Relaxed surfaces of Sc3IrO6 (R-3)

Miller indices refer to the conventional cell with roughly a = 8.9 Å, c = 10.4 Å. A slab's termination, or an adsorbate's site, needn't be the most stable one. Unless it was free, the lattice is the bulk crystal's, which may come from another functional.

A (0001) slab (12 Ir, 72 O and 36 Sc atoms), relaxed in r2SCAN+rVV10:
120
Lattice="8.8295 0 0 0 15.2931 0 0 0 25.2417" pbc="T T F"
O 1.571 1.784 7.105
Ir 0.502 0.563 7.887
O 7.726 3.719 8.289
O 1.735 4.95 8.277
O 3.396 11.332 8.335
O 6.205 12.574 8.341
O 3.757 14.34 8.274
O 8.135 6.727 8.388
O 7.371 0.186 8.561
O 0.64 13.945 8.642
Sc 2.157 3.002 8.679
O 5.42 9.022 8.712
Sc 5.213 0.352 8.814
O 5.068 6.144 8.76
O 2.744 7.847 8.778
Sc 1.564 11.959 8.916
Sc 5.881 4.354 8.963
Sc 0.766 8.006 9.046
Sc 6.56 10.635 8.991
Ir 0.005 5.059 9.266
Ir 4.455 12.756 9.302
O 3.414 1.349 9.443
O 5.864 2.249 9.42
O 3.852 3.924 9.415
Sc 3.152 5.999 9.431
Sc 6.465 7.432 9.424
Sc 3.62 9.552 9.434
Sc 7.906 2.039 9.5
O 7.881 9.082 9.536
O 1.498 10.009 9.518
O 8.364 11.688 9.508
Sc 7.558 13.605 9.503
Sc 2.269 14.923 9.584
O 0.748 3.261 10.139
O 5.549 14.292 10.246
O 7.093 5.227 10.33
O 2.62 12.93 10.322
O 1.024 6.468 10.351
O 5.182 11.16 10.364
Ir 4.383 2.525 10.789
Ir 0.017 10.251 10.87
O 8.021 1.585 11.542
O 6.186 7.505 11.55
O 3.401 6.192 11.556
O 3.671 9.268 11.567
O 7.825 13.789 11.592
O 1.805 15.142 11.608
O 5.354 3.763 12.135
O 4.957 1.112 12.183
O 2.877 2.753 12.152
Sc 0.78 3.021 12.194
O 0.581 8.753 12.16
O 7.319 10.455 12.25
Sc 6.657 5.464 12.284
Sc 1.387 6.784 12.306
Sc 5.201 10.699 12.322
O 0.964 11.432 12.261
Sc 2.269 13.076 12.335
Sc 5.805 14.445 12.263
Ir 0 0 12.621
Ir 4.415 7.647 12.621
Sc 6.56 2.217 12.906
Sc 3.629 4.594 12.92
Sc 7.442 8.509 12.935
Sc 3.025 0.848 12.979
O 7.865 3.861 12.981
O 1.51 4.838 12.992
Sc 2.173 9.83 12.958
Sc 8.049 12.272 13.048
O 8.248 6.54 13.081
O 3.475 11.53 13.107
O 5.952 12.54 13.089
O 3.873 14.181 13.058
O 7.024 0.151 13.634
O 1.005 1.504 13.65
O 5.158 6.025 13.674
O 2.644 7.788 13.692
O 5.429 9.101 13.686
O 0.809 13.708 13.7
Ir 8.812 5.042 14.372
Ir 4.447 12.768 14.452
O 6.209 2.363 14.92
O 3.648 4.133 14.878
O 7.806 8.825 14.89
O 1.736 10.067 14.911
O 3.281 1.001 14.996
O 8.082 12.032 15.103
Sc 6.56 0.37 15.658
Sc 1.272 1.688 15.738
O 0.466 3.605 15.734
O 7.331 5.284 15.724
O 0.948 6.211 15.706
Sc 0.923 13.254 15.742
Sc 5.21 5.741 15.807
Sc 2.364 7.861 15.818
Sc 5.678 9.294 15.81
O 4.978 11.37 15.827
O 2.966 13.044 15.822
O 5.415 13.945 15.799
Ir 4.374 2.537 15.94
Ir 8.825 10.234 15.976
Sc 8.063 7.287 16.196
Sc 7.265 3.334 16.325
Sc 2.27 4.658 16.25
Sc 2.948 10.939 16.279
Sc 3.616 14.941 16.427
O 3.409 6.271 16.529
O 6.085 7.446 16.464
O 3.762 9.149 16.482
O 8.19 1.348 16.599
Sc 6.673 12.291 16.563
O 1.459 15.107 16.681
O 2.624 2.719 16.901
O 5.433 3.961 16.906
O 0.695 8.566 16.854
O 5.072 0.953 16.968
O 7.095 10.343 16.964
O 1.104 11.574 16.952
Ir 8.327 14.73 17.355
O 7.258 13.509 18.136

A (21-34) slab (12 Ir, 72 O and 36 Sc atoms), relaxed in r2SCAN+rVV10:
120
Lattice="6.1539 0 0 0.3607 19.6273 0 0 0 25.6177" pbc="T T F"
O 4.116 15.568 7.488
O 5.56 17.843 7.535
O 5.902 10.185 7.727
Sc 4.46 8.659 7.822
O 1.134 5.231 7.858
O 5.865 2.032 7.978
O 3.302 3.967 8.025
O 2.576 8.035 8.046
Sc 3.59 17.58 8.038
O 3.71 19.614 8.03
O 4.897 6.794 8.116
Sc 0.569 11.981 8.104
O 2.514 12.341 8.093
Ir 5.994 16.004 8.081
Ir 2.988 5.948 8.205
Sc 2.629 14.474 8.304
Sc 5.416 0.142 8.367
Sc 1.265 3.292 8.393
O 0.504 14.034 8.433
O 1.834 16.416 8.525
Sc 4.366 2.898 9.305
Sc 6.261 6.089 9.374
O 3.956 9.721 9.479
O 5.391 12.055 9.651
O 1.121 19.137 9.683
O 2.289 2.172 9.82
O 6.061 4.041 9.777
Sc 3.353 11.72 9.831
Ir 5.893 10.108 9.852
Ir 2.711 0.175 9.966
O 2.143 6.351 9.969
Sc 2.291 8.51 9.994
O 3.553 13.958 9.993
O 5.993 15.959 10.061
O 3.575 17.758 10.073
O 4.637 0.908 10.175
O 0.257 8.172 10.206
O 1.663 10.597 10.356
Sc 5.667 13.974 10.361
Sc 1.501 17.214 10.431
O 3.871 3.782 11.199
O 5.23 6.089 11.312
Sc 6.095 0.355 11.529
Sc 3.213 5.726 11.611
Sc 4.532 16.752 11.567
O 3.355 7.983 11.714
O 0.988 13.359 11.661
Ir 5.79 4.174 11.783
O 6.242 17.914 11.802
O 2.025 0.405 11.943
Sc 2.282 2.578 11.896
O 5.756 10.114 11.894
O 3.328 11.999 11.942
O 2.452 16.07 11.909
Ir 2.916 14.059 11.953
Sc 5.436 8.007 12.055
O 4.866 14.772 12.208
O 0.23 2.288 12.267
O 1.589 4.548 12.293
Sc 1.272 11.345 12.3
Sc 4.341 10.851 13.318
O 4.024 17.647 13.325
O 5.022 0.28 13.35
O 0.747 7.423 13.41
Sc 6.331 14.189 13.563
O 3.227 2.163 13.675
O 3.161 6.125 13.709
Ir 2.697 8.136 13.665
O 2.285 10.196 13.676
O 6.011 12.081 13.724
Sc 3.331 19.618 13.721
O 5.525 4.281 13.816
Ir 5.977 18.021 13.835
O 2.258 14.212 13.904
O 4.624 8.837 13.956
Sc 2.4 16.47 14.007
Sc 5.311 2.213 14.089
Sc 1.081 5.443 14.051
O 0.383 16.107 14.305
O 1.741 18.413 14.418
Sc 4.112 4.981 15.187
Sc 6.1 8.222 15.257
O 3.95 11.599 15.262
O 0.615 1.66 15.443
O 5.356 14.024 15.412
O 2.038 4.437 15.544
O 5.774 6.236 15.556
O 2.06 8.238 15.624
Sc 3.322 13.685 15.624
O 3.47 15.844 15.649
Ir 2.541 2.393 15.652
O 2.963 0.396 15.797
Sc 2.26 10.475 15.787
Ir 5.873 12.087 15.766
O 5.706 18.155 15.84
O 4.491 3.058 15.934
O 0.222 10.14 15.967
O 1.657 12.474 16.139
Sc 5.505 16.106 16.244
Sc 1.246 19.297 16.313
O 3.779 5.779 17.092
O 5.109 8.162 17.184
Sc 4.348 18.904 17.225
Sc 5.99 2.426 17.25
Sc 2.984 7.721 17.313
Ir 2.625 16.248 17.413
Ir 5.773 6.191 17.537
O 3.099 9.854 17.524
Sc 5.044 10.215 17.514
O 0.716 15.402 17.502
O 5.541 0.536 17.64
O 1.903 2.581 17.587
Sc 2.023 4.616 17.58
O 3.036 14.161 17.572
O 2.311 18.228 17.593
Sc 1.153 13.536 17.795
O 4.479 16.964 17.76
O 5.864 12.011 17.891
O 6.207 4.352 18.082
O 1.497 6.628 18.13

A (10-11) slab (8 Ir, 48 O and 24 Sc atoms), relaxed in r2SCAN+rVV10:
80
Lattice="8.5744 0 0 0 8.8295 0 0 0 27.1968" pbc="T T F"
O 5.729 2.129 7.627
O 0.978 6.659 7.791
Sc 7.694 7.06 7.999
O 3.306 1.084 8.091
O 6.676 5.469 8.218
Ir 5.165 0.391 8.296
Sc 4.026 3.018 8.259
O 7.417 0.253 8.495
O 3.643 4.937 8.534
Sc 2.485 6.553 8.924
Sc 7.054 2.134 9.209
O 4.141 7.887 9.331
O 8.293 3.597 9.569
O 2.827 2.862 9.953
Sc 2.7 0.784 10.083
Sc 6.896 5.087 10.088
O 7.27 7.141 10.096
O 5.652 3.317 10.244
O 1.565 7.893 10.313
Ir 3.956 4.431 10.509
Ir 8.309 8.781 10.485
O 2.208 5.394 10.706
Sc 1.102 3.617 10.926
Sc 5.483 7.961 10.873
O 6.648 0.933 10.964
O 0.928 1.514 11.118
O 5.174 5.907 11.173
O 4.057 0.694 11.609
O 8.354 5.163 11.763
Sc 1.26 6.658 12.027
Sc 5.507 2.206 12.069
O 0.037 8.292 12.424
O 4.232 3.834 12.466
O 5.597 7.766 13.023
Sc 0.435 1.386 13.139
O 7.256 2.669 13.145
O 1.298 3.372 13.077
O 2.979 7.002 13.121
Sc 4.712 5.775 13.179
Ir 8.191 4.439 13.645
Ir 3.894 8.805 13.552
Sc 7.373 7.469 14.018
O 2.213 1.042 14.12
O 4.829 1.746 14.051
Sc 3.075 3.028 14.057
O 0.531 6.243 14.075
O 6.488 5.478 14.174
O 7.853 0.581 14.731
O 3.474 4.952 14.772
Sc 6.578 2.209 15.128
Sc 2.25 6.587 15.17
O 3.731 8.081 15.434
O 8.028 3.721 15.587
O 6.911 7.337 16.024
O 2.583 2.901 16.079
O 5.437 3.482 16.232
Sc 2.409 0.798 16.27
Sc 6.602 5.283 16.324
O 1.303 7.85 16.491
Ir 3.775 4.463 16.712
Ir 8.129 8.813 16.688
O 1.945 5.351 16.884
O 6.433 1.097 16.953
Sc 0.811 3.631 17.114
O 4.815 6.103 17.1
Sc 5.189 8.157 17.109
O 0.683 1.553 17.244
O 3.792 0.818 17.627
O 7.944 5.357 17.865
Sc 5.031 2.28 17.988
Sc 1.026 6.691 18.272
O 4.668 4.162 18.701
O 8.442 8.307 18.663
Sc 8.059 1.397 18.938
Ir 6.92 4.024 18.901
O 5.409 7.775 18.979
O 0.204 3.331 19.106
Sc 4.39 6.184 19.198
O 2.532 6.585 19.406
O 6.356 2.286 19.57

A (0001) slab (20 Ir, 120 O and 60 Sc atoms), relaxed in r2SCAN+rVV10 with the first 78 atoms held:
200
Lattice="8.8295 0 0 0 15.2931 0 0 0 32.1362" pbc="T T F"
Sc 3.05 0.835 13.024
Sc 6.581 2.224 13.024
O 7.886 3.884 12.994
Sc 3.613 4.588 13.024
O 1.523 4.887 12.994
O 8.25 6.522 12.994
Sc 7.465 8.482 13.024
Sc 2.167 9.87 13.024
O 3.471 11.531 12.994
Sc 8.028 12.234 13.024
O 5.938 12.534 12.994
O 3.836 14.168 12.994
O 7.027 0.158 13.646
O 1.038 1.482 13.646
O 5.179 6.007 13.646
O 2.612 7.804 13.646
O 5.453 9.129 13.646
O 0.765 13.653 13.646
Ir 0 5.098 14.344
Ir 4.415 12.744 14.344
O 3.377 1.067 15.042
O 6.217 2.391 15.042
O 3.65 4.189 15.042
O 7.792 8.713 15.042
O 1.802 10.038 15.042
O 8.065 11.835 15.042
Sc 6.663 0.325 15.665
Sc 1.365 1.714 15.665
O 0.579 3.674 15.695
O 7.307 5.308 15.695
Sc 5.216 5.608 15.665
O 0.944 6.311 15.695
Sc 2.248 7.972 15.665
Sc 5.78 9.36 15.665
O 4.994 11.32 15.695
O 2.892 12.955 15.695
Sc 0.802 13.254 15.665
O 5.359 13.958 15.695
Ir 4.415 2.549 16.068
Ir 0 10.195 16.068
O 8.25 1.424 16.441
O 3.471 6.433 16.441
O 5.938 7.436 16.441
O 3.836 9.071 16.441
O 7.886 14.08 16.441
O 1.523 15.083 16.441
Sc 7.465 3.384 16.471
Sc 2.167 4.773 16.471
Sc 8.028 7.137 16.471
Sc 3.05 11.031 16.471
Sc 6.581 12.419 16.471
Sc 3.613 14.783 16.471
O 5.179 0.909 17.094
O 2.612 2.707 17.094
O 5.453 4.031 17.094
O 0.765 8.556 17.094
O 7.027 10.353 17.094
O 1.038 11.677 17.094
Ir 0 0 17.792
Ir 4.415 7.647 17.792
O 7.792 3.616 18.49
O 1.802 4.94 18.49
O 8.065 6.738 18.49
O 3.377 11.262 18.49
O 6.217 12.586 18.49
O 3.65 14.384 18.49
O 7.307 0.211 19.142
Sc 5.216 0.51 19.112
O 0.944 1.213 19.142
Sc 2.248 2.874 19.112
Sc 5.78 4.263 19.112
O 4.994 6.223 19.142
O 2.892 7.857 19.142
Sc 0.802 8.157 19.112
O 5.359 8.86 19.142
Sc 6.663 10.52 19.112
Sc 1.365 11.909 19.112
O 0.579 13.869 19.142
O 1.579 1.789 7.128
Ir 0.496 0.574 7.9
O 7.73 3.696 8.295
O 1.749 4.946 8.28
O 3.388 11.332 8.303
O 6.203 12.573 8.32
O 3.756 14.361 8.263
O 8.13 6.713 8.366
O 7.367 0.198 8.58
O 0.627 13.95 8.632
Sc 2.166 3.005 8.703
O 5.421 9.007 8.7
Sc 5.208 0.369 8.828
O 5.071 6.139 8.755
O 2.754 7.845 8.76
Sc 5.876 4.344 8.94
Sc 6.565 10.622 8.949
Sc 1.553 11.953 8.884
Sc 0.771 8.006 8.988
Ir 0.008 5.055 9.255
Ir 4.447 12.758 9.27
O 3.858 3.924 9.446
Sc 3.161 5.998 9.439
Sc 6.472 7.427 9.425
Sc 3.616 9.553 9.421
O 3.419 1.356 9.473
Sc 7.903 2.043 9.538
O 5.863 2.255 9.464
O 7.888 9.074 9.504
O 1.496 10.007 9.495
O 8.359 11.676 9.493
Sc 7.55 13.6 9.492
Sc 2.266 14.929 9.579
O 0.756 3.27 10.16
O 5.535 14.287 10.237
O 7.085 5.212 10.307
O 1.03 6.49 10.312
O 5.172 11.143 10.307
O 2.606 12.93 10.282
Ir 4.386 2.532 10.839
Ir 0.015 10.232 10.86
O 8.028 1.618 11.59
O 3.41 6.164 11.571
O 6.202 7.511 11.559
O 3.643 9.262 11.564
O 7.819 13.805 11.576
O 1.799 15.152 11.602
O 4.981 1.13 12.233
O 2.889 2.763 12.221
Sc 0.792 3.032 12.204
O 5.346 3.744 12.211
Sc 6.653 5.45 12.241
Sc 1.393 6.804 12.248
O 0.572 8.782 12.211
O 7.321 10.409 12.242
Sc 5.201 10.68 12.246
Sc 5.807 14.461 12.246
O 0.951 11.41 12.258
Sc 2.237 13.077 12.279
Ir 8.828 -0.001 12.614
Ir 4.417 7.646 12.597
Ir 0.002 5.098 19.522
Ir 4.413 12.744 19.539
O 3.483 1.353 19.925
Sc 8.037 2.066 19.932
O 5.94 2.335 19.915
O 3.849 3.968 19.904
Sc 3.022 5.93 19.89
Sc 6.593 7.314 19.857
O 7.879 8.981 19.878
Sc 3.628 9.711 19.89
O 1.509 9.982 19.894
O 8.258 11.609 19.925
Sc 7.437 13.587 19.888
Sc 2.177 14.941 19.895
O 0.802 3.48 20.547
O 7.03 5.239 20.534
O 1.01 6.585 20.56
O 5.187 11.129 20.572
O 2.627 12.879 20.577
O 5.419 14.226 20.565
Ir 4.444 2.566 21.298
Ir 8.815 10.158 21.276
O 3.658 9.248 21.829
O 7.8 13.901 21.824
O 1.745 15.179 21.829
O 3.294 6.103 21.899
O 6.223 7.461 21.854
O 8.074 1.828 21.977
Sc 0.926 3.055 22.598
Sc 6.563 5.461 22.557
Sc 1.28 6.79 22.644
O 0.47 8.715 22.643
O 7.334 10.384 22.642
O 0.942 11.317 22.632
O 4.971 1.173 22.69
O 2.967 2.843 22.672
O 5.411 3.742 22.663
Sc 5.214 10.838 22.716
Sc 2.358 12.964 22.711
Sc 5.669 14.392 22.697
Ir 8.821 0.043 22.881
Ir 4.382 7.633 22.866
Sc 8.059 12.384 23.148
Sc 2.953 0.754 23.196
Sc 2.264 9.768 23.187
Sc 3.622 4.729 23.308
Sc 7.276 8.438 23.252
Sc 6.663 2.093 23.433
O 3.408 11.383 23.436
O 6.076 12.545 23.376
O 3.759 14.252 23.382
O 8.203 6.441 23.504
O 1.463 4.9 23.556
O 1.1 1.402 23.841
O 2.627 7.818 23.816
O 5.442 9.058 23.833
O 0.699 13.677 23.77
O 7.08 0.151 23.856
O 5.073 6.03 23.873
Ir 8.334 4.524 24.237
O 7.251 3.309 25.008
